Relaxed point defects in AlSCl7 (Pc)

Each is one defect in a periodic cell, named by the atoms that it adds and removes. Nearby atoms may have rearranged, and its site needn't be the most stable one. Unless it was free, the lattice is the bulk crystal's, which may come from another functional.

Cl in place of one S atom (Al8Cl57S7, charge +2, atomic moments summing to 0.8 μB), loosely relaxed in r2SCAN+rVV10:
72
Lattice="-3.7464 0 -12.0602 13.0982 0 0.1814 6.5491 -12.4732 0.0907" pbc="T T T"
Al 2.843 -12.381 -11.859
Al 2.629 -6.217 -11.944
Cl 8.687 -8.326 -11.773
Al 9.088 -6.125 -11.746
Cl 6.6 -8.844 -10.781
Cl -0.423 -2.679 -10.789
Cl 6.188 -2.733 -10.788
Cl 12.668 -8.961 -10.563
S 4.561 -3.644 -10.07
Cl 8.662 -11.845 -9.992
Cl 4.628 -9.565 -9.987
Cl 2.034 -5.402 -10.044
S 11.062 -3.647 -9.918
Cl 15.216 -11.686 -9.78
S 11.072 -9.915 -9.845
Cl 8.589 -5.398 -9.817
Cl 5.35 -4.96 -8.804
Cl 11.896 -5.04 -8.764
Cl 3.806 -2.288 -8.809
Cl 11.907 -11.274 -8.658
Cl 10.295 -2.399 -8.558
Cl 10.29 -8.626 -8.531
Cl 5.705 -11.825 -8.405
Cl 3.956 -8.362 -8.439
Cl 13.335 -7.288 -7.489
Cl 0.116 -0.84 -7.543
Cl 6.894 -7.169 -7.394
Cl 6.837 -1.03 -7.43
Cl 3.433 -6.848 -6.358
Cl 1.248 -4.125 -6.318
Cl 3.37 -0.51 -6.261
Cl 7.683 -10.246 -5.997
Cl 10.066 -6.691 -6.037
Al 14.423 -6.268 -5.977
Cl 9.995 -0.565 -5.991
Cl 14.233 -10.402 -5.861
Cl 7.726 -4.084 -5.915
Al 7.907 -0.053 -5.85
Al 7.979 -6.209 -5.827
Al 7.986 -12.295 -5.707
Cl 4.688 -9.859 -4.671
Cl 4.7 -3.642 -4.677
Cl 11.34 -9.787 -4.561
Cl 11.229 -3.662 -4.47
Cl 0.536 -0.766 -4.155
Cl 7.257 -6.976 -3.952
Cl 13.776 -6.879 -4.032
S 3.079 -2.709 -3.988
Cl 7.153 -0.806 -3.981
S 9.733 -8.82 -3.859
S 16.188 -8.886 -3.804
S 9.636 -2.652 -3.796
Cl 3.927 -7.469 -2.855
Cl 3.863 -1.344 -2.77
Cl 10.55 -7.441 -2.68
Cl 2.245 -4.001 -2.73
Cl 10.476 -1.311 -2.582
Cl 8.98 -10.098 -2.512
Cl 8.816 -3.915 -2.489
Cl 15.456 -10.126 -2.422
Cl 12.013 -11.497 -1.386
Cl 5.284 -5.22 -1.435
Cl 18.576 -11.44 -1.189
Cl 11.77 -5.17 -1.241
Cl 8.488 -5.886 -0.107
Cl 6.28 -2.175 -0.106
Cl 15.182 -12.037 -0.005
Cl 8.678 -11.898 0.039
Cl 5.992 -8.316 0.035
Cl 14.937 -6.039 -0.045
Cl 12.905 -2.042 0.126
Al 6.543 -0.058 0.056

Al in place of one Cl atom (Al9Cl55S8, charge +2), loosely relaxed in r2SCAN+rVV10:
72
Lattice="-3.7464 0 -12.0602 13.0982 0 0.1814 6.5491 -12.4732 0.0907" pbc="T T T"
Cl 2.286 -8.277 -11.956
Al 2.711 -6.185 -11.895
Al 9.312 -6.287 -11.827
Cl 9.496 -2.219 -11.714
Al -3.33 -0.149 -11.593
Cl 5.489 -12.247 -11.389
Cl 6.266 -2.692 -10.838
Cl -0.343 -3.011 -10.6
Cl 6.314 -9.054 -10.489
Cl 12.783 -8.867 -10.524
Cl 8.545 -11.676 -10.083
S 4.629 -3.632 -10.15
Cl 2.221 -5.371 -9.966
Cl 8.717 -5.641 -9.867
S 4.418 -9.948 -9.753
S 11.177 -9.776 -9.772
S 11.15 -4.038 -9.761
Al 6.445 -11.192 -9.479
Cl 15.638 -11.925 -9.397
Cl 3.808 -2.247 -8.952
Cl 5.438 -4.879 -8.83
Cl 12.058 -5.44 -8.676
Cl 12.012 -11.153 -8.573
Cl 10.42 -8.492 -8.45
Cl 10.365 -2.887 -8.306
Cl -0.392 -0.605 -8.285
Cl 3.891 -8.804 -8.243
Cl 7.155 -10.195 -7.473
Cl 6.737 -6.961 -7.327
Cl 13.472 -7.44 -7.204
Cl 6.498 -0.933 -7.118
Cl 2.88 -0.297 -6.721
Al 7.405 -12.211 -6.555
Cl 3.506 -6.679 -6.052
Cl 9.987 -6.546 -6.075
Cl 1.079 -4.163 -6.144
Cl 9.847 -0.684 -6.021
Al 7.896 -6.096 -5.76
Al 14.493 -6.287 -5.722
Cl 7.645 -3.969 -5.739
Cl 14.25 -10.438 -5.628
Al 7.805 -0.102 -5.64
Cl 4.609 -3.357 -4.833
Cl 0.034 -0.009 -4.746
Cl 11.359 -9.732 -4.617
Cl 4.627 -9.962 -4.38
Cl 11.28 -3.617 -4.43
S 2.942 -2.572 -4.104
S 9.744 -8.73 -3.963
Cl 7.314 -6.984 -3.897
Cl 13.839 -6.895 -3.769
S 9.695 -2.633 -3.699
Cl 7.259 -0.843 -3.692
S 16.2 -8.773 -3.637
Cl 3.67 -1.053 -3.015
Cl 8.784 -10.059 -2.801
Cl 10.556 -7.472 -2.664
Cl 4.034 -7.397 -2.728
Cl 2.374 -3.854 -2.697
Cl 10.587 -1.306 -2.49
Cl 8.938 -3.926 -2.381
Cl 15.354 -9.905 -2.225
Cl 11.806 -11.259 -1.464
Cl 5.418 -5.147 -1.385
Cl 11.886 -5.27 -1.223
Cl 6.272 -11.519 -1.094
Cl 5.973 -2.026 -0.189
Al 12.941 -12.442 -0.149
Cl 8.593 -5.946 -0.075
Cl 15.138 -5.8 -0.087
Cl 15.012 -12.02 0.029
Cl 12.885 -8.425 0.149

Al in place of one Cl atom (Al9Cl55S8, charge +1, atomic moments summing to 0.7 μB), loosely relaxed in r2SCAN+rVV10:
72
Lattice="-3.7464 0 -12.0602 13.0982 0 0.1814 6.5491 -12.4732 0.0907" pbc="T T T"
Cl 2.344 -8.304 -11.965
Al 2.753 -6.21 -11.907
Al -3.446 -0.278 -11.726
Cl 5.275 -12.148 -11.373
Cl 6.293 -2.646 -10.843
Cl 6.561 -9.068 -10.589
Cl -0.309 -2.936 -10.576
Cl 12.83 -8.961 -10.532
S 4.665 -3.621 -10.181
Cl 8.465 -11.771 -10.042
Cl 2.261 -5.372 -9.986
Cl 8.811 -5.728 -9.935
S 11.172 -9.809 -9.805
S 11.181 -3.987 -9.799
Cl 8.577 0.001 -9.74
Al 6.327 -10.908 -9.517
S 4.084 -10.155 -9.306
Cl 3.82 -2.258 -8.971
Cl 5.491 -4.87 -8.868
Cl 12.08 -5.378 -8.68
Cl 11.943 -11.187 -8.563
Cl 10.454 -8.48 -8.507
Cl 10.325 -2.846 -8.383
Cl -0.478 -0.466 -8.292
Cl 3.928 -8.851 -7.845
Cl 7.259 -10.121 -7.436
Cl 6.768 -6.89 -7.323
Cl 13.523 -7.385 -7.184
Cl 6.381 -0.93 -7
Cl 2.824 -0.368 -6.747
Al 7.371 -12.166 -6.615
Cl 1.014 -4.128 -6.071
Cl 10.008 -6.578 -6.039
Cl 9.789 -0.649 -6.042
Cl 3.532 -6.506 -5.924
Al 14.499 -6.245 -5.666
Al 7.93 -6.074 -5.739
Cl 7.71 -3.943 -5.699
Cl 14.177 -10.426 -5.589
Al 7.76 -0.086 -5.597
Cl 4.572 -3.234 -4.911
Cl 6.605 -12.436 -4.682
Cl 11.277 -9.811 -4.574
Cl 4.705 -9.926 -4.412
Cl 11.298 -3.565 -4.441
S 2.919 -2.493 -4.112
S 9.69 -8.772 -3.898
Cl 7.314 -6.964 -3.887
Cl 13.833 -6.931 -3.742
S 9.717 -2.589 -3.683
S 16.244 -8.806 -3.629
Cl 7.283 -0.82 -3.629
Cl 3.656 -0.987 -3.006
Cl 8.707 -10.066 -2.725
Cl 4.036 -7.44 -2.675
Cl 2.432 -3.818 -2.714
Cl 10.551 -7.526 -2.619
Cl 10.642 -1.257 -2.501
Cl 15.438 -10.017 -2.263
Cl 9 -3.889 -2.344
Cl 11.759 -11.269 -1.419
Cl 5.45 -5.179 -1.4
Cl 6.138 -11.598 -1.212
Cl 11.931 -5.347 -1.249
Cl 6.008 -2.037 -0.217
Al 12.878 -12.427 -0.059
Cl 8.626 -5.919 -0.104
Cl 15.246 -5.67 -0.126
Cl 14.971 -12.009 0.038
Cl 13.267 -8.44 -0.038
Cl 13.446 -2.338 -0.01
Al 13.2 -6.319 0.163

Al in place of one S atom (Al9Cl56S7, charge -1), loosely relaxed in r2SCAN+rVV10:
72
Lattice="-3.7464 0 -12.0602 13.0982 0 0.1814 6.5491 -12.4732 0.0907" pbc="T T T"
Al 9.358 -12.401 -11.81
Al 9.343 -6.219 -11.792
Cl 8.855 -1.989 -11.775
Cl 5.447 -9.09 -11.301
Cl -0.376 -2.639 -10.667
Cl 12.731 -8.821 -10.618
Cl 6.099 -2.73 -10.612
Cl 15.561 -11.253 -10.148
Cl 1.963 -5.345 -10.099
Cl 8.735 -11.662 -9.906
S 11.134 -9.825 -9.919
Cl 8.703 -5.533 -9.86
S 4.461 -3.691 -9.945
S 11.116 -3.587 -9.773
Al 4.335 -9.888 -9.709
Cl 5.267 -5.118 -8.806
Cl 12.035 -11.175 -8.734
Cl 5.361 -11.342 -8.615
Cl 10.367 -8.581 -8.555
Cl 3.199 -8.516 -8.621
Cl 11.944 -4.961 -8.575
Cl 3.738 -2.428 -8.568
Cl 10.398 -2.293 -8.429
Cl 6.951 -0.992 -7.536
Cl 6.667 -7.329 -7.385
Cl 0.552 -1.273 -7.43
Cl 13.292 -7.185 -7.154
Cl 9.917 -6.775 -6.112
Cl 3.628 -0.442 -6.094
Cl 7.733 -10.469 -5.997
Cl 3.432 -6.558 -5.958
Cl 7.636 -4.204 -6.024
Cl 10.036 -0.471 -6.01
Cl 14.186 -10.399 -5.869
Al 7.813 -6.342 -5.894
Al 1.493 -0.107 -5.949
Al 7.931 -0.042 -5.895
Cl 1.006 -4.16 -5.827
Al 14.417 -6.273 -5.589
Cl 4.772 -9.72 -4.776
Cl 4.799 -3.609 -4.683
Cl 11.348 -9.765 -4.635
Cl 11.303 -3.602 -4.589
S 3.224 -2.586 -3.979
Cl 0.839 -0.799 -4.01
Cl 7.241 -0.829 -4.021
S 9.696 -8.889 -3.903
Cl 7.225 -7.021 -3.944
S 9.666 -2.646 -3.925
S 16.252 -8.811 -3.846
Cl 13.778 -7.082 -3.702
Cl 3.959 -7.485 -2.779
Cl 4.128 -1.255 -2.804
Cl 10.49 -7.531 -2.667
Cl 10.499 -1.278 -2.726
Cl 9.019 -10.241 -2.606
Cl 8.901 -3.918 -2.58
Cl 2.412 -3.812 -2.615
Cl 15.534 -10.155 -2.532
Cl 5.349 -5.028 -1.515
Cl 18.563 -11.467 -1.43
Cl 12.043 -11.46 -1.342
Cl 11.9 -5.257 -1.225
Cl 8.7 -12.35 -0.405
Cl 5.931 -8.156 -0.166
Al 6.615 -12.418 -0.095
Cl 8.459 -5.694 -0.146
Cl 15.215 -12.003 -0.009
Al 6.348 -6.081 0.049
Cl 15.163 -5.633 0.045
Cl 13.021 -8.343 0.083
Cl 6.296 -2.056 0.077

S in place of one Cl atom (Al8Cl55S9, charge +1), loosely relaxed in r2SCAN+rVV10:
72
Lattice="-3.7464 0 -12.0602 13.0982 0 0.1814 6.5491 -12.4732 0.0907" pbc="T T T"
Al 2.753 -0.075 -11.88
Al 15.769 -12.405 -11.747
Cl -0.199 -2.809 -10.912
Cl 6.17 -8.929 -10.767
Cl 12.639 -8.904 -10.738
Cl 6.144 -2.684 -10.599
S 4.525 -9.822 -10.06
Cl 2.148 -5.601 -10.138
S 11.032 -9.813 -9.978
Cl 8.775 -5.489 -9.974
S 11.269 -3.752 -10.041
S 4.555 -3.74 -9.989
Cl 8.648 -11.9 -9.856
Cl 15.173 -11.685 -9.809
Cl 5.345 -11.152 -8.79
Cl 3.802 -8.48 -8.764
Cl 5.415 -5.06 -8.767
Cl 12.07 -5.122 -8.832
Cl 11.859 -11.12 -8.715
Cl 10.31 -8.465 -8.696
Cl 3.629 -2.514 -8.702
Cl 10.508 -2.469 -8.714
Cl 6.869 -7.365 -7.351
Cl 13.38 -7.295 -7.204
Cl 6.321 -0.911 -7.217
Cl 0.011 -0.753 -7.087
Cl 9.757 -0.969 -6.307
Cl 3.504 -6.698 -6.234
Cl 10.116 -6.661 -6.192
Cl 1.175 -4.089 -6.115
Cl 14.615 -10.492 -6.049
Al 8.02 -6.324 -5.886
Al 1.424 -6.212 -5.941
Cl 7.66 -4.205 -5.935
Al 7.804 -0.209 -5.882
Cl 9.149 -11.184 -5.806
S 4.055 -10.4 -5.473
Al 7.36 -12.197 -5.357
Cl 6.119 -10.211 -4.895
Cl 4.865 -3.569 -4.716
Cl 11.259 -3.66 -4.52
Cl 11.768 -9.712 -4.213
S 16.134 -9.031 -3.994
S 3.256 -2.644 -3.981
Cl 7.553 -7.101 -3.932
Cl 7.28 -0.626 -3.872
S 10.048 -8.756 -3.813
Cl 13.999 -6.831 -3.771
S 9.658 -2.709 -3.8
Cl 0.739 -0.824 -3.656
Cl 4.448 -8.038 -3.217
Cl 4.079 -1.249 -2.807
Cl 10.736 -7.237 -2.727
Cl 2.497 -3.932 -2.678
Cl 10.495 -1.283 -2.674
Cl 15.369 -10.168 -2.524
Cl 9.18 -9.916 -2.426
Cl 8.932 -3.958 -2.431
Cl 5.495 -5.426 -1.578
Cl 12.003 -5.094 -1.317
Cl 11.874 -11.562 -1.212
Cl 18.336 -11.459 -1.203
Cl 15.204 -5.867 -0.161
Cl 8.506 -11.921 -0.144
Cl 6.399 -8.457 -0.088
Cl 8.682 -5.844 -0.097
Cl 6.377 -2.206 -0.052
Cl 15.115 -12.002 0.012
Cl 12.768 -8.321 -0.008
Al 6.576 -6.319 0.019
Al 13.092 -6.206 0.144
Cl 12.783 -2.059 0.119

S in place of one Cl atom (Al8Cl55S9, charge +3), loosely relaxed in r2SCAN+rVV10:
72
Lattice="-3.7464 0 -12.0602 13.0982 0 0.1814 6.5491 -12.4732 0.0907" pbc="T T T"
Al 2.788 -0.028 -11.868
Cl 6.149 -8.968 -10.918
Cl -0.396 -2.64 -10.797
Cl 12.873 -8.944 -10.74
Cl 6.122 -2.671 -10.596
Cl 1.98 -5.593 -10.29
S 4.518 -9.882 -10.213
S 11.25 -9.87 -10.024
Cl 8.586 -5.438 -10.04
S 4.477 -3.595 -9.973
Cl 8.754 -11.711 -9.875
Cl 15.213 -11.707 -9.869
S 11.072 -3.582 -9.94
Cl 3.719 -8.533 -8.97
Cl 5.331 -11.178 -8.931
Cl 12.052 -11.185 -8.763
Cl 10.499 -8.52 -8.756
Cl 5.208 -4.938 -8.693
Cl 11.885 -4.915 -8.692
Cl 3.657 -2.27 -8.712
Cl 10.295 -2.283 -8.645
Cl 6.901 -7.873 -7.651
Cl 0.269 -1.182 -7.536
Cl 6.639 -0.944 -7.212
Cl 13.345 -7.282 -7.102
Al 7.881 -6.634 -6.299
Cl 9.696 -11.933 -6.175
Cl 9.965 -6.844 -6.163
Cl 3.596 -6.784 -6.077
Al 1.567 -6.224 -6.078
Cl 9.984 -0.553 -6.105
Al 1.288 -0.292 -5.987
Cl 14.409 -10.331 -5.801
Cl 7.248 -4.675 -5.849
Cl 1.149 -4.186 -5.762
Al 7.921 -0.021 -5.777
Cl 4.977 -9.924 -5.227
Cl 11.166 -3.664 -4.665
Cl 4.659 -3.471 -4.674
Cl 11.783 -9.784 -4.365
S 6.653 -9.63 -4.181
Cl 6.937 -7.556 -4.2
Cl 0.53 -0.341 -4.051
S 9.621 -2.651 -3.88
S 10.065 -8.954 -3.799
S 3.183 -2.498 -3.772
Cl 7.329 -0.648 -3.816
Cl 14.128 -7.14 -3.588
S 15.738 -8.616 -3.489
Cl 10.677 -7.382 -2.727
Cl 10.534 -1.317 -2.725
Cl 4.106 -1.083 -2.73
Cl 3.941 -7.564 -2.617
Cl 8.898 -3.92 -2.521
Cl 9.29 -10.159 -2.403
Cl 2.511 -3.757 -2.388
Cl 15.081 -9.958 -2.229
Cl 5.709 -5.349 -1.755
Cl 12.108 -5.18 -1.514
Cl 18.3 -11.485 -1.251
Cl 11.966 -11.469 -1.221
Cl 8.482 -12.03 -0.266
Cl 6.482 -8.39 -0.3
Cl 15.172 -12.08 -0.065
Cl 12.816 -8.283 -0.022
Al 6.636 -6.261 -0.046
Cl 15.187 -5.758 -0.012
Cl 8.726 -5.732 -0.003
Cl 6.256 -2.146 0.029
Al 13.063 -6.165 0.142
Cl 12.715 -2.111 0.073
Al 19.478 -12.456 0.254

S in place of one Cl atom (Al8Cl55S9, charge -1), loosely relaxed in r2SCAN+rVV10:
72
Lattice="-3.7464 0 -12.0602 13.0982 0 0.1814 6.5491 -12.4732 0.0907" pbc="T T T"
Al 2.762 -6.157 -11.917
Cl 2.482 -2.108 -11.948
Al 9.291 -12.456 -11.768
Al 9.295 -6.205 -11.823
Al 15.825 -12.416 -11.733
Cl -0.388 -2.657 -10.766
Cl 6.177 -2.666 -10.676
Cl 12.707 -8.966 -10.622
Cl 6.131 -8.865 -10.65
Cl 2.182 -5.444 -9.967
S 4.57 -3.654 -9.984
Cl 8.622 -11.691 -9.875
S 11.09 -9.899 -9.897
S 4.511 -9.809 -9.931
Cl 8.682 -5.467 -9.898
S 11.091 -3.627 -9.899
Cl 15.206 -11.721 -9.796
Cl 5.434 -5.002 -8.788
Cl 11.91 -11.252 -8.677
Cl 5.356 -11.167 -8.731
Cl 11.944 -5.001 -8.712
Cl 10.361 -8.585 -8.567
Cl 3.78 -8.517 -8.59
Cl 3.788 -2.393 -8.638
Cl 10.338 -2.353 -8.547
Cl 6.791 -7.244 -7.39
Cl 13.307 -7.185 -7.365
Cl 6.737 -1.125 -7.45
Cl 0.203 -0.925 -7.448
Cl 3.416 -6.569 -6.318
Cl 3.486 -0.588 -6.174
Cl 7.954 -10.336 -6.093
Cl 10.001 -6.72 -6.092
Cl 1.092 -4.045 -6.139
Cl 9.899 -0.52 -6.144
Cl 14.02 -10.473 -5.985
Cl 7.677 -4.161 -5.95
Al 7.97 -12.461 -5.875
Al 7.797 -0.099 -5.904
Al 7.901 -6.291 -5.837
Al 14.428 -6.187 -5.828
S 4.814 -9.986 -4.74
Cl 4.724 -3.617 -4.691
Cl 11.357 -9.797 -4.58
Cl 11.33 -3.528 -4.579
S 16.407 -9.036 -3.961
S 3.124 -2.649 -3.982
Cl 7.189 -0.867 -3.993
Cl 0.755 -0.639 -4.034
S 9.721 -8.843 -3.908
Cl 7.286 -7.011 -3.92
Cl 13.739 -6.856 -3.939
S 9.69 -2.573 -3.911
Cl 3.977 -1.312 -2.756
Cl 3.951 -7.58 -2.742
Cl 10.541 -7.487 -2.687
Cl 2.353 -3.947 -2.676
Cl 10.499 -1.174 -2.737
Cl 15.309 -10.206 -2.551
Cl 8.942 -10.131 -2.589
Cl 8.946 -3.854 -2.56
Cl 11.937 -11.521 -1.276
Cl 11.92 -5.215 -1.281
Cl 5.433 -5.109 -1.345
Cl 18.426 -11.453 -1.178
Cl 8.569 -11.953 -0.081
Cl 8.622 -5.751 -0.088
Cl 15.135 -5.763 0.003
Cl 15.141 -12.085 0.121
Cl 6.276 -8.285 0.059
Cl 12.777 -8.326 0.141
Cl 12.837 -2.078 0.109

S in place of one Cl atom (Al8Cl55S9, charge +2, atomic moments summing to 0.8 μB), loosely relaxed in r2SCAN+rVV10:
72
Lattice="-3.7464 0 -12.0602 13.0982 0 0.1814 6.5491 -12.4732 0.0907" pbc="T T T"
Al 2.744 -0.052 -11.914
Al 15.772 -12.419 -11.752
Cl 6.167 -8.922 -10.796
Cl -0.173 -2.774 -10.837
Cl 12.691 -8.901 -10.664
Cl 6.13 -2.677 -10.609
Cl 2.118 -5.61 -10.164
S 4.538 -9.834 -10.09
Cl 8.733 -5.442 -10.043
S 4.537 -3.713 -9.986
S 11.279 -3.692 -9.986
Cl 8.666 -11.854 -9.892
S 11.069 -9.813 -9.946
Cl 15.185 -11.683 -9.817
Cl 5.372 -11.16 -8.827
Cl 3.791 -8.506 -8.792
Cl 5.383 -5.03 -8.752
Cl 11.874 -11.155 -8.705
Cl 10.322 -8.488 -8.657
Cl 12.026 -5.051 -8.736
Cl 3.616 -2.467 -8.717
Cl 10.483 -2.37 -8.719
Cl 6.858 -7.369 -7.394
Cl 6.473 -1.009 -7.277
Cl 13.344 -7.306 -7.156
Cl 0.107 -0.81 -7.195
Cl 3.485 -6.777 -6.169
Cl 9.868 -0.749 -6.246
Cl 10.087 -6.722 -6.14
Cl 8.946 -10.838 -6.041
Cl 1.181 -4.127 -6.034
Cl 14.439 -10.478 -5.935
Al 7.986 -6.367 -5.884
Cl 7.666 -4.241 -5.904
Al 7.805 -0.214 -5.85
Al 14.513 -6.247 -5.735
Al 7.388 -12.141 -5.521
S 3.894 -10.361 -5.478
Cl 5.927 -10.17 -4.987
Cl 4.909 -3.601 -4.68
Cl 11.337 -3.648 -4.568
Cl 11.676 -9.747 -4.282
Cl 7.459 -7.184 -3.955
S 16.004 -9.011 -3.861
S 3.301 -2.684 -3.939
Cl 7.304 -0.723 -3.862
S 9.965 -8.802 -3.811
S 9.731 -2.729 -3.816
Cl 0.832 -0.652 -3.763
Cl 13.983 -6.872 -3.71
Cl 4.348 -8.051 -3.112
Cl 4.105 -1.26 -2.797
Cl 10.662 -7.326 -2.681
Cl 10.564 -1.306 -2.681
Cl 2.549 -3.951 -2.61
Cl 9.107 -10.019 -2.474
Cl 9.03 -3.994 -2.454
Cl 15.322 -10.236 -2.44
Cl 5.537 -5.445 -1.606
Cl 12.192 -5.117 -1.407
Cl 11.887 -11.527 -1.253
Cl 18.361 -11.466 -1.222
Cl 8.518 -11.983 -0.141
Cl 6.425 -8.465 -0.106
Cl 15.303 -5.862 -0.063
Cl 8.705 -5.828 -0.085
Cl 6.369 -2.184 -0.069
Cl 15.12 -11.994 -0.034
Cl 12.846 -8.322 -0.007
Al 6.602 -6.328 0.014
Al 13.189 -6.218 0.149
Cl 12.746 -2.076 0.131

S in place of one Al atom (Al7Cl56S9, charge +1), loosely relaxed in r2SCAN+rVV10:
72
Lattice="-3.7464 0 -12.0602 13.0982 0 0.1814 6.5491 -12.4732 0.0907" pbc="T T T"
Al 2.794 -6.221 -11.958
Cl 4.589 -12.282 -11.845
Al 9.099 -12.451 -11.706
S 9.258 -0.438 -11.305
Cl -0.231 -2.838 -10.852
Cl 5.993 -2.523 -10.721
Cl 12.666 -8.846 -10.64
Cl 6.339 -8.713 -10.564
Cl 2.156 -5.535 -10.02
Cl 8.707 -5.452 -10.004
S 11.19 -3.73 -10.015
S 4.476 -3.622 -9.97
S 11.083 -9.842 -9.911
S 4.714 -9.666 -9.879
Cl 8.756 -11.774 -9.706
Cl 15.452 -11.351 -9.525
Cl 11.995 -11.214 -8.772
Cl 5.446 -4.929 -8.816
Cl 10.386 -2.318 -8.798
Cl 5.534 -11.025 -8.658
Cl 11.936 -5.021 -8.699
Cl 3.877 -8.395 -8.605
Cl 3.679 -2.411 -8.597
Cl 10.341 -8.59 -8.548
Cl 6.746 -0.986 -7.492
Cl 6.814 -7.172 -7.411
Cl 0.154 -0.947 -7.431
Cl 13.32 -7.246 -7.316
Cl 3.43 -6.625 -6.201
Cl 10.033 -6.703 -6.103
Cl 1.029 -4.139 -6.061
Cl 3.401 -0.498 -6.142
Cl 9.932 -0.534 -6.134
Cl 7.728 -10.325 -5.988
Cl 7.737 -4.08 -6.038
Cl 14.213 -10.377 -5.922
Al 7.944 -6.211 -5.885
Al 7.844 -0.035 -5.919
Al 7.865 -12.463 -5.827
Al 14.412 -6.262 -5.771
Cl 4.867 -9.748 -4.774
Cl 4.735 -3.527 -4.795
Cl 11.222 -3.558 -4.693
Cl 11.27 -9.837 -4.548
Cl 7.304 -6.919 -3.963
S 3.095 -2.667 -4.047
S 9.588 -2.631 -3.999
Cl 7.163 -0.745 -4.004
Cl 0.648 -0.642 -3.982
S 9.681 -8.79 -3.927
S 16.33 -8.813 -3.896
Cl 13.841 -7.053 -3.859
Cl 4.047 -7.461 -2.854
Cl 2.405 -4.046 -2.776
Cl 3.887 -1.351 -2.764
Cl 10.414 -1.3 -2.754
Cl 10.538 -7.46 -2.714
Cl 8.862 -3.932 -2.665
Cl 15.612 -10.137 -2.565
Cl 8.787 -10.026 -2.62
Cl 5.395 -5.244 -1.407
Cl 11.972 -5.232 -1.392
Cl 11.301 -11.591 -0.872
Cl 18.45 -11.886 -0.479
Cl 13.156 -2.276 -0.49
Cl 14.84 -11.866 -0.221
Cl 15.182 -5.817 -0.068
Cl 8.623 -5.708 -0.113
Cl 6.362 -8.359 -0.024
Cl 12.833 -8.348 0.043
Al 13.07 -6.22 0.148
Cl 6.231 -2.115 0.079

Be in place of one Al atom (Al7BeCl56S8, charge -1), loosely relaxed in r2SCAN+rVV10:
72
Lattice="-3.7464 0 -12.0602 13.0982 0 0.1814 6.5491 -12.4732 0.0907" pbc="T T T"
Al 2.716 -6.188 -11.964
Al 9.272 -12.423 -11.803
Al 9.343 -6.204 -11.834
Cl 9.096 -2.05 -11.818
Be 9.239 -0.033 -11.823
Cl 5.962 -8.986 -10.826
Cl -0.592 -2.436 -10.815
Cl 6.357 -2.744 -10.697
Cl 12.742 -8.893 -10.611
S 4.34 -10.096 -10.189
Cl 2.117 -5.442 -10.049
S 4.673 -3.634 -10.029
Cl 8.703 -11.694 -9.865
Cl 15.268 -11.724 -9.924
S 11.137 -9.861 -9.895
Cl 8.686 -5.56 -9.897
S 10.947 -3.46 -9.905
Cl 5.3 -11.387 -8.992
Cl 3.594 -8.827 -8.776
Cl 5.411 -5.049 -8.828
Cl 12.005 -11.207 -8.697
Cl 11.906 -4.768 -8.696
Cl 3.958 -2.326 -8.691
Cl 10.38 -8.579 -8.554
Cl 10.179 -2.227 -8.538
Cl 0.24 -1.054 -7.509
Cl 6.714 -7.321 -7.39
Cl 13.289 -7.15 -7.325
Cl 6.872 -0.966 -7.33
Cl 3.438 -6.79 -6.208
Cl 3.457 -0.504 -6.233
Cl 9.936 -6.767 -6.088
Cl 7.68 -10.407 -5.992
Cl 7.604 -4.209 -5.976
Cl 1.225 -4.126 -6.029
Cl 10.061 -0.385 -6
Al 1.355 -0.064 -5.99
Al 7.837 -6.336 -5.867
Cl 14.227 -10.319 -5.817
Al 14.461 -6.268 -5.781
Al 14.51 -12.442 -5.7
Cl 4.786 -3.561 -4.671
Cl 4.788 -9.776 -4.648
Cl 11.246 -9.899 -4.52
Cl 11.381 -3.542 -4.522
Cl 0.755 -0.766 -4.055
S 3.164 -2.578 -3.997
Cl 7.23 -7.044 -3.93
Cl 13.8 -6.991 -3.868
Cl 7.316 -0.704 -3.88
S 9.635 -8.914 -3.837
S 16.256 -8.831 -3.789
S 9.779 -2.563 -3.818
Cl 3.967 -7.426 -2.796
Cl 4.004 -1.203 -2.809
Cl 10.497 -7.547 -2.657
Cl 2.392 -3.833 -2.644
Cl 10.658 -1.182 -2.589
Cl 8.869 -10.173 -2.472
Cl 8.96 -3.864 -2.538
Cl 15.538 -10.108 -2.426
Cl 5.379 -5.169 -1.437
Cl 11.903 -5.278 -1.286
Cl 11.854 -11.454 -1.245
Cl 18.382 -11.695 -1.108
Cl 8.378 -11.981 -0.204
Cl 6.167 -8.305 -0.076
Cl 8.567 -5.797 -0.146
Cl 15.106 -11.97 -0.014
Cl 15.156 -5.621 0.006
Cl 6.253 -2.075 0.044
Cl 12.996 -8.339 0.068
